Relaxed structures: AlP0.8125Sb0.1875/AlP on AlP0.8125Sb0.1875(110)

Each layer is strained to the substrate's lattice, and an alloy is one quasirandom cell.

Bulk AlP, strained in its (110) plane (AlP), relaxed in r2SCAN+rVV10:
{"group": "Imm2", "cell": {"a": 3.811, "b": 3.956, "c": 5.595}, "sites": [["Al", "2a", 0, 0, 0.2524], ["P", "2b", 0, 0.5, 0.4976]]}

A superlattice of the two layers (64 Al, 58 P and 6 Sb atoms), relaxed in r2SCAN:
128
Lattice="7.9125 0 0 0 11.19 0 0 0 31.06" pbc="T T T"
P 5.934 4.206 0.912
P 1.978 9.798 0.923
P 1.978 4.202 0.975
Al 0.005 5.551 0.976
Al 3.951 5.551 0.976
P 5.934 9.794 0.97
Al 0.011 11.161 1.007
Al 3.945 11.161 1.007
Al 5.934 2.737 2.757
Al 1.978 8.315 2.754
Al 5.934 8.276 2.796
P 0.028 1.46 2.884
P 3.928 1.46 2.884
Al 1.978 2.861 2.931
P 0.025 6.956 2.889
P 3.931 6.956 2.889
Al 3.958 0.261 4.931
Al 7.911 0.261 4.931
P 1.978 4.209 4.94
Sb 5.934 4.201 4.909
Al 0.134 5.708 4.932
Al 3.822 5.708 4.932
Sb 1.978 9.795 4.905
Sb 5.934 9.794 4.914
Al 1.978 2.846 6.94
P 0.026 1.45 6.986
P 3.93 1.45 6.986
P 0.022 6.965 6.973
P 3.935 6.965 6.973
Al 5.934 8.292 7.038
Al 5.934 2.731 7.056
Al 1.978 8.319 7.056
P 1.978 4.211 8.878
P 5.934 4.216 8.877
Al 0.009 5.541 8.878
Al 3.948 5.541 8.878
P 1.978 9.804 8.877
P 5.934 9.797 8.877
Al 0.019 11.161 8.878
Al 3.937 11.161 8.878
Al 5.934 2.732 10.699
Al 1.978 8.319 10.698
Al 5.934 8.292 10.716
P 0.026 1.45 10.769
P 3.93 1.45 10.769
Al 1.978 2.847 10.816
P 0.022 6.965 10.782
P 3.935 6.965 10.782
Al 3.958 0.262 12.824
Al 7.911 0.262 12.824
P 1.978 4.21 12.816
Sb 5.934 4.202 12.846
Al 0.135 5.71 12.822
Al 3.821 5.71 12.822
Sb 1.978 9.796 12.85
Sb 5.934 9.795 12.84
Al 1.978 2.864 14.826
P 0.028 1.461 14.87
P 3.928 1.461 14.87
P 0.025 6.958 14.866
P 3.931 6.958 14.866
Al 5.934 2.74 14.998
Al 1.978 8.318 15.002
Al 5.934 8.279 14.959
Al 0.01 11.165 16.748
Al 3.946 11.165 16.748
P 1.978 4.204 16.78
P 5.934 4.208 16.843
Al 0.004 5.556 16.781
Al 3.952 5.556 16.781
P 1.978 9.8 16.832
P 5.934 9.796 16.785
P 3.959 1.391 18.671
P 7.91 1.391 18.671
Al 1.978 2.761 18.673
Al 5.934 2.767 18.717
P 3.959 7.001 18.679
P 7.91 7.001 18.679
Al 1.978 8.369 18.718
Al 5.934 8.381 18.698
P 1.978 4.195 20.58
P 5.934 4.2 20.61
Al 0 5.572 20.588
Al 3.957 5.572 20.588
P 1.978 9.796 20.613
P 5.934 9.797 20.604
Al 0.001 11.167 20.59
Al 3.955 11.167 20.59
P 0.001 1.403 22.498
P 3.956 1.403 22.498
Al 1.978 2.777 22.496
Al 5.934 2.774 22.508
P 0.001 6.994 22.499
P 3.956 6.994 22.499
Al 1.978 8.368 22.508
Al 5.934 8.368 22.504
P 1.978 4.198 24.408
P 5.934 4.2 24.408
Al 0 5.57 24.408
Al 3.956 5.57 24.408
P 1.978 9.795 24.408
P 5.934 9.794 24.408
Al 0.001 11.167 24.408
Al 3.955 11.167 24.408
P 0.001 1.402 26.317
P 3.956 1.402 26.317
Al 1.978 2.776 26.319
Al 5.934 2.773 26.307
P 0.001 6.993 26.317
P 3.955 6.993 26.317
Al 1.978 8.366 26.307
Al 5.934 8.366 26.311
P 1.978 4.194 28.236
P 5.934 4.198 28.206
Al -0.001 5.57 28.229
Al 3.957 5.57 28.229
P 1.978 9.795 28.203
P 5.934 9.796 28.212
Al 0.001 11.165 28.225
Al 3.956 11.165 28.225
P 3.959 1.39 30.145
P 7.91 1.39 30.145
Al 1.978 2.757 30.14
Al 5.934 2.763 30.097
P 3.959 6.999 30.137
P 7.91 6.999 30.137
Al 1.978 8.365 30.096
Al 5.934 8.377 30.117
